Relaxed structures: Fm-3m Na2S(111) on Pnma BaCu2S2(001)

4 cells of Na2S(111) on 2 of BaCu2S2(001), with [1-21] along [010]; the film is strained by +0.9% and +0.3% in the plane and −0.3% along its normal. The learned potential PET-MAD placed the film on the substrate, for up to three pairs of terminations. DFT then relaxed up to 6 Å on each side of the interface, with the rest of the substrate held and the rest of the film rigid, and the same atoms of each slab alone.

The interface (20 Ba, 40 Cu, 40 Na and 60 S atoms), relaxed in r2SCAN+rVV10:
160
Lattice="8.0061 0 0 0 9.1885 0 0 0 57.6" pbc="T T F"
S 3 9.13 7.284
S 7.003 9.13 7.284
Ba 0.998 2.215 7.405
Ba 5.001 2.215 7.405
Ba 0.999 7.1 8.639
Ba 5.002 7.1 8.639
S 3.006 4.504 8.781
S 7.009 4.504 8.781
Cu 3.004 0.512 9.501
Cu 7.007 0.512 9.501
Cu 1.002 3.898 10.103
Cu 5.005 3.898 10.103
S 1.002 1.521 10.24
S 5.005 1.521 10.24
Cu 3.002 5.357 10.993
Cu 7.005 5.357 10.993
S 3.004 7.747 10.97
S 7.007 7.747 10.97
Cu 1.003 8.623 11.768
Cu 5.006 8.623 11.768
S 1.002 4.799 12.306
S 5.005 4.799 12.306
Ba 3.003 2.248 12.424
Ba 7.006 2.248 12.424
Ba 3.002 6.801 13.903
Ba 7.005 6.801 13.903
S 1.001 0.178 14
S 5.004 0.178 14
Cu 1.001 4.082 14.565
Cu 5.004 4.082 14.565
Cu 3.002 0.753 15.276
Cu 7.005 0.753 15.276
S 3.002 3.15 15.311
S 7.005 3.15 15.311
S 1.001 6.039 16.146
S 5.004 6.039 16.146
Cu 1.001 8.435 16.182
Cu 5.004 8.435 16.182
Cu 3.002 5.106 16.892
Cu 7.005 5.106 16.892
S 3.002 9.011 17.457
S 7.005 9.011 17.457
Ba 1.001 2.387 17.554
Ba 5.004 2.387 17.554
Ba 1.001 6.981 19.063
Ba 5.004 6.981 19.063
S 3.002 4.416 19.161
S 7.005 4.416 19.161
Cu 3.002 0.512 19.725
Cu 7.005 0.512 19.725
Cu 1.001 3.841 20.436
Cu 5.004 3.841 20.436
S 1.001 1.445 20.471
S 5.004 1.445 20.471
Cu 3.002 5.348 21.342
Cu 7.005 5.348 21.342
S 3.002 7.744 21.307
S 7.005 7.744 21.307
Cu 1.001 8.676 22.052
Cu 5.004 8.676 22.052
S 1.001 4.772 22.617
S 5.004 4.772 22.617
Ba 3.002 2.207 22.714
Ba 7.005 2.207 22.714
Ba 3.002 6.801 24.224
Ba 7.005 6.801 24.224
S 1.001 0.178 24.321
S 5.004 0.178 24.321
Cu 1.001 4.082 24.885
Cu 5.004 4.082 24.885
Cu 3.002 0.753 25.596
Cu 7.005 0.753 25.596
S 3.002 3.15 25.631
S 7.005 3.15 25.631
S 1.001 6.039 26.467
S 5.004 6.039 26.467
Cu 1.001 8.435 26.502
Cu 5.004 8.435 26.502
Cu 7 5.1 27.259
Cu 3.006 5.207 27.264
Ba 4.98 2.333 27.747
S 2.976 9.012 27.773
S 6.995 9.019 27.751
Ba 1.015 2.462 27.946
Ba 5.029 7.034 29.438
Ba 0.936 7.053 29.389
S 3.044 4.459 29.463
S 7.005 4.45 29.557
Cu 6.928 0.742 29.88
Cu 2.958 0.585 30.049
Cu 4.995 3.698 30.365
S 4.946 1.441 30.745
S 0.906 1.323 30.844
Cu 0.582 3.667 31.11
Cu 2.625 5.233 31.559
S 2.998 7.554 31.638
S 6.999 7.497 31.923
Cu 1.113 8.717 32.413
Cu 0.265 5.849 32.468
Na 6.702 0.998 32.782
Na 3.023 1.854 32.836
Cu 4.902 7.292 32.777
Na 5.857 4.504 33.178
S 1.423 4.253 33.329
Na 2.326 6.861 34.199
S 1.275 0.177 34.627
S 5.269 2.278 34.671
S 4.849 6.608 34.907
Na 7.295 7.573 35.01
Na 7.911 2.403 35.355
Na 3.945 0.039 35.479
Na 3.707 4.252 35.513
Na 1.184 0.023 37.359
Na 5.216 2.285 37.413
Na 5.112 6.846 37.522
Na 1.089 4.695 37.59
S 3.828 0.016 38.349
S 7.854 2.361 38.282
S 3.747 4.566 38.331
S 7.802 6.945 38.281
Na 6.474 0.022 39.256
Na 2.471 2.319 39.256
Na 6.474 4.616 39.256
Na 2.471 6.913 39.256
Na 3.806 0.021 41.122
Na 7.809 2.319 41.122
Na 3.806 4.616 41.122
Na 7.809 6.913 41.122
S 6.475 0.022 42.052
S 2.472 2.319 42.052
S 6.475 4.616 42.052
S 2.472 6.913 42.052
Na 1.136 0.022 42.983
Na 5.139 2.319 42.983
Na 1.136 4.616 42.983
Na 5.139 6.913 42.983
Na 6.475 0.021 44.849
Na 2.472 2.319 44.849
Na 6.475 4.616 44.849
Na 2.472 6.913 44.849
S 1.137 0.022 45.779
S 5.14 2.319 45.779
S 1.137 4.616 45.779
S 5.14 6.913 45.779
Na 3.797 0.018 46.704
Na 7.8 2.315 46.704
Na 3.797 4.612 46.704
Na 7.8 6.91 46.704
Na 1.148 0.027 48.556
Na 5.151 2.324 48.556
Na 1.148 4.621 48.556
Na 5.151 6.918 48.556
S 3.812 0.023 49.526
S 7.815 2.32 49.526
S 3.812 4.617 49.526
S 7.815 6.915 49.526
Na 6.478 0.021 50.368
Na 2.475 2.319 50.368
Na 6.478 4.616 50.368
Na 2.475 6.913 50.368

The strained slab of Fm-3m Na2S(111) alone (40 Na and 20 S atoms), relaxed in r2SCAN+rVV10:
60
Lattice="8.0061 0 0 0 9.1885 0 0 0 30.24" pbc="T T F"
Na 6.463 0.016 6.817
Na 2.457 2.312 6.818
Na 6.465 4.612 6.828
Na 2.463 6.905 6.823
S 1.129 0.016 7.655
S 5.13 2.314 7.653
S 1.128 4.61 7.656
S 5.133 6.909 7.658
Na 3.795 0.017 8.621
Na 7.798 2.308 8.618
Na 3.794 4.606 8.612
Na 7.799 6.909 8.623
Na 1.133 0.016 10.467
Na 5.136 2.314 10.467
Na 1.133 4.611 10.466
Na 5.142 6.908 10.465
S 3.8 0.016 11.395
S 7.803 2.314 11.396
S 3.802 4.61 11.394
S 7.805 6.91 11.395
Na 6.468 0.016 12.31
Na 2.465 2.313 12.31
Na 6.468 4.611 12.31
Na 2.465 6.908 12.31
Na 3.8 0.016 14.177
Na 7.803 2.313 14.177
Na 3.8 4.61 14.177
Na 7.803 6.907 14.177
S 6.469 0.017 15.107
S 2.466 2.314 15.107
S 6.469 4.611 15.107
S 2.466 6.908 15.107
Na 1.131 0.016 16.037
Na 5.134 2.313 16.037
Na 1.131 4.611 16.037
Na 5.134 6.908 16.037
Na 6.469 0.016 17.904
Na 2.466 2.313 17.904
Na 6.469 4.61 17.904
Na 2.466 6.907 17.904
S 1.131 0.017 18.834
S 5.135 2.314 18.834
S 1.131 4.611 18.834
S 5.135 6.908 18.834
Na 3.791 0.013 19.759
Na 7.794 2.31 19.759
Na 3.791 4.607 19.759
Na 7.794 6.904 19.759
Na 1.142 0.022 21.611
Na 5.145 2.319 21.611
Na 1.142 4.616 21.611
Na 5.145 6.913 21.611
S 3.806 0.018 22.581
S 7.809 2.315 22.581
S 3.806 4.612 22.581
S 7.809 6.909 22.581
Na 6.472 0.016 23.423
Na 2.469 2.313 23.423
Na 6.472 4.61 23.423
Na 2.469 6.907 23.423

The interface (20 Ba, 40 Cu, 40 Na and 60 S atoms), relaxed in r2SCAN+rVV10:
160
Lattice="8.0061 0 0 0 9.1885 0 0 0 56" pbc="T T F"
S 1 0.087 6.615
S 5.003 0.087 6.615
Ba 2.999 7.014 6.62
Ba 7.002 7.014 6.62
Cu 3.001 1.103 6.962
Cu 7.004 1.103 6.962
S 3.007 3.264 7.511
S 7.011 3.264 7.511
Cu 1.006 4.193 7.478
Cu 5.009 4.193 7.478
S 0.997 6.113 8.727
S 5 6.113 8.727
Cu 0.997 8.554 8.807
Cu 5 8.554 8.807
Cu 2.999 5.127 9.469
Cu 7.002 5.127 9.469
Ba 1.001 2.31 10.026
Ba 5.004 2.31 10.026
S 3.002 9.028 10.032
S 7.005 9.028 10.032
Ba 1.001 6.981 11.587
Ba 5.004 6.981 11.587
S 3.002 4.416 11.684
S 7.005 4.416 11.684
Cu 3.002 0.512 12.248
Cu 7.005 0.512 12.248
S 1.001 1.445 12.994
S 5.004 1.445 12.994
Cu 1.001 3.841 12.959
Cu 5.004 3.841 12.959
S 3.002 7.744 13.83
S 7.005 7.744 13.83
Cu 3.002 5.348 13.865
Cu 7.005 5.348 13.865
Cu 1.001 8.676 14.576
Cu 5.004 8.676 14.576
S 1.001 4.772 15.14
S 5.004 4.772 15.14
Ba 3.002 2.207 15.238
Ba 7.005 2.207 15.238
Ba 3.002 6.801 16.747
Ba 7.005 6.801 16.747
S 1.001 0.178 16.844
S 5.004 0.178 16.844
Cu 1.001 4.082 17.409
Cu 5.004 4.082 17.409
Cu 3.002 0.753 18.119
Cu 7.005 0.753 18.119
S 3.002 3.15 18.154
S 7.005 3.15 18.154
S 1.001 6.039 18.99
S 5.004 6.039 18.99
Cu 1.001 8.435 19.025
Cu 5.004 8.435 19.025
Cu 3.002 5.106 19.736
Cu 7.005 5.106 19.736
S 3.002 9.011 20.301
S 7.005 9.011 20.301
Ba 1.001 2.387 20.398
Ba 5.004 2.387 20.398
Ba 1.001 6.981 21.907
Ba 5.004 6.981 21.907
S 3.002 4.416 22.004
S 7.005 4.416 22.004
Cu 3.002 0.512 22.569
Cu 7.005 0.512 22.569
S 1.001 1.445 23.315
S 5.004 1.445 23.315
Cu 1.001 3.841 23.28
Cu 5.004 3.841 23.28
Cu 3.002 5.348 24.185
Cu 7.005 5.348 24.185
S 3.002 7.744 24.151
S 7.005 7.744 24.151
Cu 1.001 8.676 24.896
Cu 5.004 8.676 24.896
S 1.001 4.772 25.461
S 5.004 4.772 25.461
Ba 3.002 2.207 25.558
Ba 7.005 2.207 25.558
S 0.996 0.167 27.105
S 4.994 0.181 27.127
Ba 3.004 6.908 27.109
Ba 6.988 6.921 27.088
Cu 1.01 4.003 27.673
Cu 5.035 3.959 27.66
Cu 2.924 0.674 28.397
Cu 7.053 0.663 28.382
S 7.069 3.042 28.469
S 2.986 3.084 28.457
Cu 6.93 5.008 29.463
Cu 2.903 5.035 29.552
S 0.928 6.065 29.618
S 4.941 5.974 29.777
Cu 1.002 8.306 29.993
Cu 4.996 8.207 30.168
S 3.001 0.001 30.575
Ba 4.971 2.383 30.649
S 6.996 9.182 30.554
Ba 1.038 2.329 31.125
Na 7.056 6.469 31.877
Na 2.91 6.78 32.016
Na 6.362 0.389 33.201
S 1.182 5.045 33.574
S 4.86 2.608 33.71
S 5.232 7.284 33.76
S 0.885 0.782 33.877
Na 3.503 0.119 34.28
Na 3.984 5.121 34.45
Na 7.385 3.169 34.522
Na 7.939 7.365 34.631
Na 2.342 2.831 34.731
Na 5.073 2.672 36.504
Na 1.064 5.174 36.473
Na 5.076 7.386 36.463
Na 0.951 0.511 36.562
S 3.704 5.015 37.332
S 3.658 0.48 37.365
S 7.728 2.856 37.378
S 7.717 7.386 37.442
Na 6.367 0.489 38.334
Na 2.364 2.786 38.334
Na 6.367 5.083 38.334
Na 2.364 7.38 38.334
Na 3.7 0.489 40.2
Na 7.702 2.786 40.2
Na 3.7 5.083 40.2
Na 7.702 7.38 40.2
S 6.368 0.489 41.131
S 2.365 2.786 41.131
S 6.368 5.083 41.131
S 2.365 7.38 41.131
Na 1.03 0.489 42.061
Na 5.033 2.786 42.061
Na 1.03 5.083 42.061
Na 5.033 7.38 42.061
Na 6.368 0.489 43.927
Na 2.365 2.786 43.927
Na 6.368 5.083 43.927
Na 2.365 7.38 43.927
S 1.031 0.489 44.858
S 5.034 2.786 44.858
S 1.031 5.083 44.858
S 5.034 7.38 44.858
Na 3.691 0.485 45.782
Na 7.694 2.783 45.782
Na 3.691 5.08 45.782
Na 7.694 7.377 45.782
Na 1.041 0.494 47.635
Na 5.044 2.792 47.635
Na 1.041 5.089 47.635
Na 5.044 7.386 47.635
S 3.705 0.49 48.605
S 7.708 2.788 48.605
S 3.705 5.085 48.605
S 7.708 7.382 48.605
Na 6.371 0.489 49.447
Na 2.368 2.786 49.447
Na 6.371 5.083 49.447
Na 2.368 7.38 49.447

The interface (20 Ba, 40 Cu, 40 Na and 60 S atoms), relaxed in r2SCAN+rVV10:
160
Lattice="8.0061 0 0 0 9.1885 0 0 0 57.6" pbc="T T F"
S 3.012 3.036 6.965
S 7.015 3.036 6.965
Cu 1.012 4.124 6.978
Cu 5.015 4.124 6.978
Cu 3.003 1.002 7.641
Cu 7.006 1.002 7.641
S 1.004 6.128 8.048
S 5.007 6.128 8.048
Cu 1.002 8.398 8.42
Cu 5.005 8.398 8.42
Cu 3.004 5.352 8.709
Cu 7.007 5.352 8.709
S 3.004 8.998 9.441
S 7.007 8.998 9.441
Ba 1.002 2.534 9.582
Ba 5.005 2.534 9.582
S 3.004 4.451 11.14
S 7.007 4.451 11.14
Ba 1.001 6.919 11.082
Ba 5.004 6.919 11.082
Cu 3.002 0.512 11.708
Cu 7.005 0.512 11.708
Cu 1.001 3.841 12.419
Cu 5.004 3.841 12.419
S 1.001 1.445 12.454
S 5.004 1.445 12.454
Cu 3.002 5.348 13.325
Cu 7.005 5.348 13.325
S 3.002 7.744 13.29
S 7.005 7.744 13.29
Cu 1.001 8.676 14.036
Cu 5.004 8.676 14.036
S 1.001 4.772 14.6
S 5.004 4.772 14.6
Ba 3.002 2.207 14.697
Ba 7.005 2.207 14.697
Ba 3.002 6.801 16.206
Ba 7.005 6.801 16.206
S 1.001 0.178 16.304
S 5.004 0.178 16.304
Cu 1.001 4.082 16.868
Cu 5.004 4.082 16.868
Cu 3.002 0.753 17.579
Cu 7.005 0.753 17.579
S 3.002 3.15 17.614
S 7.005 3.15 17.614
S 1.001 6.039 18.45
S 5.004 6.039 18.45
Cu 1.001 8.435 18.485
Cu 5.004 8.435 18.485
Cu 3.002 5.106 19.196
Cu 7.005 5.106 19.196
S 3.002 9.011 19.76
S 7.005 9.011 19.76
Ba 1.001 2.387 19.857
Ba 5.004 2.387 19.857
Ba 1.001 6.981 21.367
Ba 5.004 6.981 21.367
S 3.002 4.416 21.464
S 7.005 4.416 21.464
Cu 3.002 0.512 22.028
Cu 7.005 0.512 22.028
Cu 1.001 3.841 22.739
Cu 5.004 3.841 22.739
S 1.001 1.445 22.774
S 5.004 1.445 22.774
Cu 3.002 5.348 23.645
Cu 7.005 5.348 23.645
S 3.002 7.744 23.61
S 7.005 7.744 23.61
Cu 1.001 8.676 24.356
Cu 5.004 8.676 24.356
S 1.001 4.772 24.92
S 5.004 4.772 24.92
Ba 3.002 2.207 25.017
Ba 7.005 2.207 25.017
Ba 3.007 6.835 26.501
Ba 6.998 6.835 26.504
S 1.004 0.203 26.622
S 4.998 0.196 26.633
Cu 1.001 4.072 27.194
Cu 5 4.068 27.198
Cu 6.994 0.72 27.94
S 3.002 3.111 27.935
S 7.002 3.113 27.925
Cu 3.011 0.714 27.961
S 1 6.086 28.666
S 5 6.095 28.71
Cu 0.993 8.488 28.804
Cu 5.008 8.472 28.855
Cu 2.997 5.082 29.38
Cu 7.002 5.067 29.372
S 7.004 9.021 30.135
Ba 5.005 2.425 30.239
Ba 0.991 2.45 30.239
S 2.992 9.038 30.183
S 2.992 4.451 31.57
S 7.026 4.461 31.572
Ba 4.987 6.715 31.641
Ba 0.979 6.842 31.551
Na 2.674 0.826 33.839
Na 6.66 3.124 33.895
Na 2.666 5.03 34.156
Na 6.668 7.65 34.62
S 1.331 7.559 34.75
S 5.285 0.726 34.853
S 1.303 2.909 35.044
S 5.274 5.406 35.01
Na 7.986 0.779 35.858
Na 4.004 2.971 35.896
Na 7.971 5.166 35.862
Na 3.862 7.651 35.863
Na 5.29 0.698 37.718
Na 1.279 7.574 37.703
Na 1.314 2.97 37.785
Na 5.279 5.317 37.762
S 7.949 0.666 38.651
S 3.974 2.991 38.684
S 7.965 5.295 38.656
S 3.934 7.604 38.657
Na 2.618 0.693 39.6
Na 6.621 2.99 39.6
Na 2.618 5.287 39.6
Na 6.621 7.585 39.6
Na 7.956 0.693 41.466
Na 3.953 2.99 41.466
Na 7.956 5.287 41.466
Na 3.953 7.585 41.466
S 2.619 0.693 42.396
S 6.622 2.991 42.396
S 2.619 5.288 42.396
S 6.622 7.585 42.396
Na 5.287 0.693 43.327
Na 1.284 2.99 43.327
Na 5.287 5.287 43.327
Na 1.284 7.585 43.327
Na 2.619 0.693 45.193
Na 6.622 2.99 45.193
Na 2.619 5.287 45.193
Na 6.622 7.585 45.193
S 5.288 0.693 46.123
S 1.285 2.991 46.123
S 5.288 5.288 46.123
S 1.285 7.585 46.123
Na 7.947 0.69 47.048
Na 3.944 2.987 47.048
Na 7.947 5.284 47.048
Na 3.944 7.581 47.048
Na 5.298 0.699 48.9
Na 1.295 2.996 48.9
Na 5.298 5.293 48.9
Na 1.295 7.59 48.9
S 7.962 0.695 49.871
S 3.959 2.992 49.871
S 7.962 5.289 49.871
S 3.959 7.586 49.871
Na 2.622 0.693 50.712
Na 6.625 2.99 50.712
Na 2.622 5.287 50.712
Na 6.625 7.584 50.712
